Relaxed crystal structures

KPrGeSe4 (P21), relaxed in PBE:
{"group": "P2_1", "cell": {"a": 6.974, "b": 7.157, "c": 9.184, "beta": 107.61}, "sites": [["K", "2a", 0.2446, 0, 0.4373], ["Pr", "2a", 0.2714, 0.9974, 0.9481], ["Ge", "2a", 0.2778, 0.5303, 0.1771], ["Se", "2a", 0.0733, 0.5956, 0.9231], ["Se", "2a", 0.0773, 0.535, 0.342], ["Se", "2a", 0.47, 0.2686, 0.7714], ["Se", "2a", 0.4828, 0.2565, 0.2113]]}

RbPrSe2 (R-3m), relaxed in PBE:
{"group": "R-3m", "cell": {"a": 4.415, "c": 24.07}, "sites": [["Rb", "3a", 0, 0, 0], ["Pr", "3b", 0, 0, 0.5], ["Se", "6c", 0, 0, 0.2341]]}

RbPrTe2 (R-3m), relaxed in PBE:
{"group": "R-3m", "cell": {"a": 4.682, "c": 25.748}, "sites": [["Rb", "3a", 0, 0, 0], ["Pr", "3b", 0, 0, 0.5], ["Te", "6c", 0, 0, 0.2355]]}

AgBaPrSe3 (Cmcm), relaxed in PBE:
{"group": "Cmcm", "cell": {"a": 4.364, "b": 14.38, "c": 11.099}, "sites": [["Ba", "4c", 0, 0.7511, 0.25], ["Pr", "4a", 0, 0, 0], ["Ag", "4c", 0, 0.4727, 0.25], ["Se", "8f", 0, 0.3611, 0.0599], ["Se", "4c", 0, 0.083, 0.25]]}

RbPrSe2 (P63/mmc), relaxed in PBE:
{"group": "P6_3/mmc", "cell": {"a": 4.407, "c": 16.098}, "sites": [["Rb", "2d", "1/3", "2/3", 0.75], ["Pr", "2a", 0, 0, 0], ["Se", "4f", "1/3", "2/3", 0.1011]]}

RbPr2CuSe4 (Cmcm), relaxed in PBE:
{"group": "Cmcm", "cell": {"a": 4.272, "b": 14.792, "c": 14.78}, "sites": [["Rb", "4c", 0, 0.1078, 0.25], ["Pr", "8f", 0, 0.3652, 0.0626], ["Cu", "4c", 0, 0.8387, 0.25], ["Se", "4c", 0, 0.4288, 0.25], ["Se", "8f", 0, 0.2624, 0.6146], ["Se", "4a", 0, 0, 0]]}
